Relaxed structures from a DFT study of Zn on Ga's site at the Ga core of the 90° Shockley partial in GaP (F-43m)

They can include metastable forms and reference structures, such as a clean host or a free molecule. Learned potentials proposed many of the starting structures, and made any amorphous part.

The defect in the dipole's cell (Ga287P288Zn, net moment 1 μB), relaxed in r2SCAN:
576
Lattice="18.8726 -18.9398 0.0166 21.1277 18.9398 -0.0294 0 0 15.4207" pbc="T T T"
P 19.645 -16.178 0.012
Ga 21.846 -15.375 0.019
P 15.069 -13.019 0.01
P 21.748 -13.013 0.012
Ga 17.301 -12.227 0.012
Ga 23.94 -12.181 0.006
P 10.553 -9.872 0.02
P 17.274 -9.863 0.008
P 23.92 -9.834 0.004
Ga 19.504 -9.074 0.008
P 19.54 -6.712 0.006
P 26.159 -6.707 0.004
Ga 8.28 -5.875 0.017
Ga 21.767 -5.915 0.005
Ga 28.376 -5.946 0.019
P 21.884 -3.555 0.004
P 28.434 -3.588 0.015
P 8.21 -3.501 0.019
Ga 3.665 -2.757 0.017
Ga 17.491 -2.764 -0.003
Ga 24.111 -2.749 -0.002
P 17.802 -0.413 -0.004
Ga 1.064 0.399 0.017
Zn 13.847 0.627 0.002
P 27.074 2.719 -0.011
P 34.078 2.709 -0.003
P 7.332 2.79 -0.004
P 20.322 2.753 -0.005
Ga 22.569 3.555 -0.003
Ga 36.3 3.558 -0.014
P 29.422 5.842 0.026
P 16.057 5.937 -0.003
P 22.678 5.919 -0.001
Ga 18.269 6.711 -0.006
Ga 24.921 6.702 0.004
Ga 31.665 6.67 -0.005
P 11.668 9.059 -0.011
P 18.292 9.065 -0.003
P 24.957 9.072 -0.001
Ga 13.879 9.817 0.021
Ga 20.503 9.861 -0.008
Ga 27.195 9.862 0.008
P 20.467 12.223 -0.014
P 27.177 12.239 -0.006
Ga 16.051 12.943 -0.013
Ga 22.682 13.016 -0.014
P 22.577 15.378 -0.023
Ga 18.13 16.146 -0.024
P 3.319 -0.401 0.079
Ga 7.678 0.425 0.077
Ga 29.388 3.44 0.072
P 13.854 12.159 0.059
Ga 30.654 -2.891 0.196
P 31.249 -0.598 0.696
P 33.315 -0.602 1.62
Ga 10.661 0.641 1.727
P 11.766 -3.462 1.821
P 16.326 -16.174 1.931
Ga 18.541 -15.373 1.94
P 18.428 -13.015 1.937
P 25.037 -12.972 1.921
Ga 13.906 -12.264 1.938
Ga 20.643 -12.224 1.938
P 13.905 -9.876 1.934
P 20.612 -9.865 1.933
P 27.215 -9.846 1.919
Ga 16.151 -9.08 1.937
Ga 22.825 -9.065 1.934
Ga 29.438 -9.129 1.928
P 29.431 -6.799 1.933
P 16.192 -6.708 1.939
P 22.856 -6.709 1.93
P 9.445 -6.647 1.943
Ga 11.704 -5.851 1.886
Ga 18.439 -5.922 1.935
Ga 25.073 -5.927 1.928
P 18.56 -3.558 1.937
P 25.163 -3.57 1.924
Ga 33.749 -2.92 1.916
Ga 20.808 -2.755 1.93
Ga 27.379 -2.809 1.934
Ga 14.102 -2.731 1.904
P 27.661 -0.45 1.867
P 14.476 -0.401 1.943
P 21.088 -0.4 1.928
Ga 16.733 0.381 1.924
Ga 23.339 0.407 1.896
Ga 37.774 0.409 1.892
P 17.002 2.745 1.911
P 4.075 2.765 1.929
P 23.675 2.758 1.923
P 10.496 2.93 1.879
Ga 32.826 3.422 1.922
Ga 19.232 3.543 1.919
Ga 25.963 3.523 1.926
Ga 6.235 3.625 1.908
Ga 12.726 3.655 1.919
P 32.786 5.828 1.915
P 19.348 5.907 1.922
P 26.042 5.898 1.931
P 12.744 5.986 1.927
Ga 14.969 6.706 1.928
Ga 21.573 6.708 1.924
Ga 8.357 6.762 1.882
P 14.98 9.049 1.943
P 21.611 9.074 1.922
P 28.33 9.054 1.936
Ga 17.186 9.836 1.926
Ga 23.839 9.87 1.924
P 17.152 12.19 1.923
P 23.816 12.238 1.917
Ga 19.349 12.996 1.915
Ga 26.046 13.043 1.923
P 19.243 15.355 1.901
Ga 21.434 16.164 1.902
P 21.125 18.526 1.907
Ga 9.434 -9.046 1.951
Ga 31.628 -6.052 2.028
P 4.838 -3.527 1.95
Ga 7.071 -2.685 1.98
Ga 4.468 0.413 1.985
Ga 28.303 6.659 1.957
P 31.586 -3.716 2.147
P 6.777 -0.32 2.11
P 30.478 2.642 2.05
Ga 29.831 0.349 2.326
P 11.31 -0.399 3.693
Ga 34.307 0.379 3.685
P 12.812 -6.651 3.844
P 28.325 -3.764 3.849
Ga 24.117 -2.763 3.849
Ga 10.719 -2.716 3.798
P 24.377 -0.406 3.833
P 36.61 -0.417 3.75
Ga 1.086 0.402 3.842
Ga 26.594 0.375 3.761
P 34.049 2.729 3.825
P 13.735 2.777 3.836
P 20.322 2.756 3.847
Ga 15.956 3.546 3.847
Ga 36.296 3.544 3.82
Ga 22.571 3.556 3.847
P 9.452 6.04 3.817
P 18.285 9.047 3.85
P 24.97 9.086 3.85
Ga 20.496 9.851 3.849
P 20.461 12.212 3.842
P 27.214 12.28 3.848
Ga 22.674 13.007 3.842
P 22.563 15.368 3.831
Ga 18.129 16.166 3.816
P 19.651 -16.179 3.866
Ga 21.852 -15.376 3.876
P 15.066 -13.031 3.861
P 21.743 -13.021 3.866
Ga 17.299 -12.236 3.862
Ga 23.943 -12.221 3.865
P 10.554 -9.878 3.873
P 17.277 -9.872 3.86
P 23.906 -9.872 3.86
Ga 19.506 -9.08 3.86
Ga 26.112 -9.1 3.853
Ga 12.789 -9.045 3.857
P 26.115 -6.764 3.857
P 19.547 -6.718 3.856
Ga 28.337 -6.081 3.86
Ga 15.078 -5.892 3.866
Ga 21.772 -5.917 3.856
Ga 8.33 -5.798 3.878
P 21.89 -3.558 3.852
P 34.846 -3.623 3.858
P 15.169 -3.521 3.87
P 8.34 -3.379 3.887
Ga 3.642 -2.766 3.867
Ga 17.458 -2.752 3.86
P 3.319 -0.405 3.867
P 17.756 -0.397 3.886
Ga 13.53 0.419 3.896
Ga 20.023 0.4 3.864
P 27.063 2.711 3.876
P 7.263 2.898 3.864
Ga 9.432 3.721 3.852
P 29.419 5.848 3.911
P 16.04 5.902 3.855
P 22.683 5.922 3.851
Ga 18.255 6.69 3.85
Ga 24.927 6.711 3.853
Ga 31.671 6.663 3.852
Ga 11.668 6.758 3.855
P 11.663 9.088 3.856
Ga 13.887 9.805 3.878
Ga 27.213 9.889 3.856
P 13.872 12.138 3.911
Ga 16.051 12.96 3.854
Ga 29.393 3.454 3.972
Ga 30.444 -2.923 4.078
Ga 7.719 0.597 4.137
P 29.874 -0.616 4.612
Ga 9.913 0.599 5.267
P 27.813 -0.6 5.526
P 33.443 -0.468 5.66
Ga 37.736 0.396 5.694
P 10.513 2.843 5.712
P 19.242 15.367 5.748
P 21.131 18.538 5.734
P 16.301 -16.183 5.78
Ga 18.525 -15.386 5.791
P 18.419 -13.025 5.792
P 25.031 -12.972 5.808
Ga 13.943 -12.226 5.79
Ga 20.636 -12.233 5.795
P 13.925 -9.852 5.781
P 20.606 -9.872 5.79
P 27.214 -9.841 5.786
Ga 16.167 -9.071 5.786
Ga 22.818 -9.074 5.786
Ga 29.433 -9.108 5.804
Ga 9.435 -9.046 5.801
P 29.43 -6.774 5.809
P 16.208 -6.706 5.778
P 22.847 -6.72 5.785
P 9.445 -6.648 5.803
Ga 25.064 -5.952 5.786
Ga 18.452 -5.92 5.781
Ga 11.703 -5.842 5.79
P 4.801 -3.561 5.79
P 18.579 -3.558 5.773
P 25.137 -3.601 5.785
P 11.755 -3.447 5.798
Ga 27.35 -2.907 5.765
Ga 20.827 -2.754 5.78
Ga 33.738 -2.834 5.77
Ga 7.013 -2.707 5.801
Ga 14.079 -2.693 5.818
P 21.131 -0.4 5.773
Ga 4.29 0.4 5.834
Ga 16.666 0.399 5.83
Ga 23.372 0.413 5.774
P 4.055 2.766 5.796
P 17.014 2.751 5.781
P 23.669 2.766 5.78
Ga 19.244 3.544 5.777
Ga 25.94 3.543 5.779
Ga 32.916 3.53 5.794
Ga 6.224 3.622 5.813
Ga 12.715 3.599 5.769
P 12.746 5.946 5.768
P 19.35 5.908 5.779
P 26.037 5.912 5.786
P 32.84 5.9 5.777
Ga 14.963 6.694 5.786
Ga 21.575 6.704 5.778
Ga 28.291 6.69 5.814
Ga 8.355 6.762 5.763
P 14.981 9.038 5.799
P 21.608 9.068 5.777
P 28.325 9.073 5.791
Ga 17.188 9.827 5.777
Ga 23.835 9.857 5.777
P 17.159 12.178 5.771
P 23.803 12.222 5.77
Ga 19.35 13.004 5.766
Ga 26.029 13.018 5.772
Ga 21.436 16.174 5.756
Ga 31.64 -6.046 5.85
P 31.611 -3.708 5.92
P 6.478 -0.388 5.879
P 14.369 -0.335 5.935
P 30.683 2.693 5.907
Ga 31.298 0.393 6.18
P 9.77 -0.383 7.428
Ga 10.398 -2.682 7.635
P 24.545 -0.404 7.638
Ga 26.858 0.38 7.62
Ga 34.542 0.363 7.557
P 19.636 -16.18 7.724
Ga 21.835 -15.376 7.733
P 15.071 -13.021 7.721
P 21.744 -13.014 7.725
Ga 17.304 -12.231 7.722
Ga 23.936 -12.182 7.723
P 10.557 -9.866 7.731
P 17.279 -9.866 7.716
P 23.918 -9.833 7.718
Ga 12.8 -9.063 7.713
Ga 19.508 -9.074 7.717
Ga 26.13 -9.051 7.711
P 12.842 -6.683 7.695
P 19.549 -6.711 7.712
P 26.158 -6.702 7.718
Ga 8.262 -5.888 7.731
Ga 15.103 -5.913 7.707
Ga 21.777 -5.912 7.714
Ga 28.378 -5.949 7.733
P 34.846 -3.651 7.681
P 15.229 -3.551 7.697
P 28.442 -3.586 7.731
P 8.174 -3.525 7.734
P 21.903 -3.548 7.709
Ga 3.656 -2.759 7.73
Ga 17.501 -2.763 7.705
Ga 24.138 -2.751 7.714
P 17.837 -0.413 7.693
P 36.753 -0.425 7.655
Ga 1.055 0.397 7.731
Ga 20.07 0.4 7.694
P 27.107 2.732 7.68
P 34.079 2.706 7.705
P 7.325 2.778 7.71
P 20.333 2.757 7.705
P 13.808 2.89 7.705
Ga 9.479 3.646 7.653
Ga 16.003 3.609 7.709
Ga 22.577 3.558 7.71
Ga 36.303 3.555 7.695
P 16.071 5.949 7.714
P 22.68 5.919 7.71
P 29.427 5.861 7.734
P 9.454 5.983 7.672
Ga 11.666 6.727 7.694
Ga 18.278 6.721 7.708
Ga 24.922 6.698 7.716
Ga 31.674 6.678 7.707
P 11.664 9.062 7.703
P 18.296 9.073 7.709
P 24.954 9.066 7.71
Ga 13.881 9.807 7.726
Ga 20.505 9.866 7.704
Ga 27.19 9.856 7.72
P 20.466 12.226 7.697
P 27.164 12.227 7.706
Ga 16.053 12.942 7.693
Ga 22.68 13.017 7.698
P 22.57 15.378 7.688
Ga 18.134 16.147 7.679
P 3.304 -0.403 7.793
Ga 7.572 0.395 7.792
Ga 29.415 3.469 7.784
P 13.86 12.146 7.757
Ga 30.67 -2.9 7.906
Ga 13.373 0.592 7.925
P 31.283 -0.607 8.384
Ga 11.161 0.598 9.02
P 33.332 -0.611 9.328
P 11.775 -3.433 9.508
P 16.322 -16.175 9.644
P 18.427 -13.016 9.65
P 25.036 -12.978 9.633
Ga 13.91 -12.261 9.649
P 13.91 -9.874 9.645
P 20.613 -9.862 9.645
P 27.212 -9.844 9.631
Ga 16.157 -9.083 9.644
Ga 22.826 -9.059 9.647
Ga 29.431 -9.118 9.64
P 16.203 -6.714 9.64
P 22.861 -6.702 9.643
Ga 18.449 -5.923 9.641
Ga 25.078 -5.916 9.645
Ga 11.71 -5.825 9.59
P 18.582 -3.559 9.638
P 25.183 -3.557 9.644
Ga 33.764 -2.929 9.62
Ga 20.832 -2.751 9.636
Ga 14.129 -2.708 9.602
P 14.644 -0.391 9.631
P 21.165 -0.398 9.608
P 27.734 -0.442 9.613
Ga 16.84 0.393 9.638
Ga 23.434 0.401 9.588
Ga 37.765 0.406 9.604
P 4.066 2.762 9.641
P 10.55 2.842 9.55
P 17.042 2.757 9.631
P 23.698 2.758 9.627
Ga 32.829 3.428 9.632
Ga 25.983 3.514 9.642
Ga 6.23 3.615 9.612
Ga 19.258 3.554 9.636
Ga 12.713 3.683 9.608
P 32.793 5.834 9.626
P 19.359 5.916 9.635
P 26.053 5.892 9.636
P 12.761 6.007 9.634
Ga 14.98 6.721 9.641
Ga 21.58 6.713 9.637
Ga 8.356 6.762 9.59
P 21.613 9.077 9.633
P 28.334 9.059 9.647
Ga 17.189 9.846 9.637
Ga 23.839 9.869 9.635
P 17.152 12.198 9.634
P 23.812 12.236 9.629
Ga 19.349 13.001 9.626
Ga 26.041 13.038 9.636
P 19.241 15.36 9.611
Ga 21.432 16.167 9.615
P 21.124 18.529 9.626
Ga 18.537 -15.374 9.654
Ga 20.642 -12.223 9.651
Ga 9.438 -9.038 9.662
P 29.427 -6.788 9.652
P 9.451 -6.639 9.651
Ga 31.636 -6.074 9.724
P 4.827 -3.534 9.663
Ga 27.407 -2.798 9.667
Ga 7.056 -2.693 9.7
Ga 4.446 0.408 9.708
Ga 28.31 6.664 9.672
P 14.985 9.06 9.655
P 31.616 -3.753 9.831
P 6.732 -0.336 9.841
P 30.494 2.661 9.75
Ga 29.938 0.354 10.037
P 11.34 -0.349 11.24
Ga 34.3 0.375 11.408
P 12.815 -6.643 11.545
Ga 10.758 -2.645 11.487
P 36.606 -0.417 11.465
Ga 13.56 0.39 11.532
P 34.044 2.727 11.538
P 13.745 2.768 11.514
Ga 36.29 3.542 11.534
Ga 9.462 3.688 11.476
P 9.459 6.019 11.508
P 22.562 15.37 11.545
Ga 18.127 16.167 11.529
P 19.651 -16.178 11.581
Ga 21.853 -15.376 11.587
P 15.065 -13.032 11.573
P 21.745 -13.019 11.579
Ga 17.298 -12.235 11.575
Ga 23.945 -12.217 11.573
P 10.557 -9.875 11.583
P 17.277 -9.871 11.572
P 23.91 -9.866 11.572
Ga 19.507 -9.077 11.572
Ga 26.115 -9.088 11.564
Ga 12.79 -9.038 11.565
P 26.122 -6.75 11.572
P 19.55 -6.714 11.568
Ga 28.337 -6.037 11.579
Ga 15.088 -5.9 11.561
Ga 21.775 -5.91 11.569
Ga 8.34 -5.783 11.584
P 28.36 -3.719 11.586
P 21.901 -3.551 11.565
P 34.845 -3.622 11.575
P 15.194 -3.538 11.554
P 8.366 -3.366 11.588
Ga 3.644 -2.766 11.582
Ga 17.482 -2.756 11.56
Ga 24.132 -2.752 11.573
P 3.329 -0.404 11.606
P 17.865 -0.41 11.575
P 24.42 -0.4 11.552
Ga 1.089 0.402 11.567
Ga 20.105 0.399 11.557
Ga 26.665 0.356 11.561
P 27.074 2.711 11.593
P 20.344 2.758 11.56
P 7.28 2.886 11.559
Ga 15.954 3.546 11.551
Ga 22.59 3.554 11.559
P 29.424 5.847 11.622
P 16.045 5.905 11.564
P 22.693 5.922 11.559
Ga 18.258 6.694 11.561
Ga 24.936 6.709 11.562
Ga 31.673 6.665 11.563
Ga 11.665 6.769 11.55
P 11.661 9.097 11.563
P 18.286 9.052 11.561
P 24.975 9.086 11.558
Ga 13.886 9.81 11.589
Ga 20.497 9.854 11.56
Ga 27.217 9.893 11.567
P 13.87 12.141 11.625
P 20.461 12.216 11.554
P 27.222 12.285 11.557
Ga 16.049 12.962 11.566
Ga 22.674 13.01 11.554
Ga 30.517 -2.903 11.743
Ga 29.397 3.449 11.683
Ga 7.735 0.583 11.831
P 30.068 -0.642 12.163
Ga 9.985 0.643 12.848
P 27.816 -0.518 13.392
P 33.478 -0.467 13.406
Ga 37.731 0.396 13.41
P 10.515 2.873 13.388
Ga 12.715 3.614 13.425
P 16.3 -16.182 13.494
Ga 18.525 -15.384 13.504
P 18.419 -13.023 13.505
P 25.039 -12.972 13.513
Ga 13.939 -12.227 13.5
Ga 20.636 -12.23 13.505
P 13.922 -9.851 13.49
P 20.606 -9.869 13.502
P 27.219 -9.846 13.49
Ga 16.164 -9.07 13.497
Ga 22.819 -9.067 13.496
Ga 29.434 -9.101 13.511
Ga 9.438 -9.042 13.511
P 29.43 -6.768 13.519
P 16.204 -6.704 13.488
P 22.85 -6.713 13.499
P 9.453 -6.642 13.509
Ga 18.449 -5.92 13.493
Ga 25.066 -5.932 13.499
Ga 11.709 -5.829 13.491
P 4.818 -3.555 13.501
P 18.576 -3.559 13.487
P 25.157 -3.584 13.506
P 11.773 -3.433 13.491
Ga 20.824 -2.754 13.491
Ga 27.361 -2.806 13.487
Ga 33.74 -2.832 13.491
Ga 7.041 -2.713 13.501
Ga 14.11 -2.725 13.5
P 14.482 -0.399 13.497
P 21.133 -0.402 13.497
Ga 16.742 0.381 13.479
Ga 23.37 0.408 13.489
P 17.009 2.745 13.487
P 4.071 2.768 13.504
P 23.675 2.763 13.495
Ga 19.24 3.542 13.484
Ga 25.947 3.544 13.497
Ga 32.902 3.522 13.507
Ga 6.241 3.623 13.501
P 19.352 5.906 13.487
P 26.038 5.914 13.497
P 32.836 5.895 13.488
P 12.747 5.958 13.46
Ga 14.963 6.702 13.489
Ga 21.578 6.703 13.486
Ga 28.294 6.687 13.525
Ga 8.366 6.755 13.451
P 14.98 9.046 13.512
P 21.611 9.068 13.486
P 28.329 9.074 13.501
Ga 17.187 9.83 13.488
Ga 23.839 9.859 13.486
P 17.157 12.181 13.484
P 23.809 12.225 13.479
Ga 19.348 13.005 13.478
Ga 26.037 13.023 13.48
P 19.239 15.369 13.463
Ga 21.434 16.174 13.47
P 21.126 18.538 13.451
Ga 31.638 -6.034 13.566
P 31.611 -3.7 13.634
P 6.55 -0.387 13.616
Ga 4.338 0.405 13.563
P 30.673 2.673 13.619
Ga 31.308 0.37 13.844
P 10.019 -0.323 15.157
Ga 26.724 0.365 15.299
Ga 34.556 0.371 15.288
Ga 9.471 3.667 15.322
Ga 12.796 -9.064 15.421
Ga 26.134 -9.056 15.416
P 12.837 -6.683 15.402
Ga 15.098 -5.914 15.421
P 34.842 -3.651 15.404
P 15.22 -3.551 15.415
Ga 10.455 -2.681 15.36
P 24.436 -0.403 15.405
P 36.759 -0.426 15.377
Ga 20.041 0.398 15.412
P 13.732 2.894 15.393
Ga 15.957 3.594 15.407
P 9.459 5.996 15.378
Ga 11.675 6.725 15.394
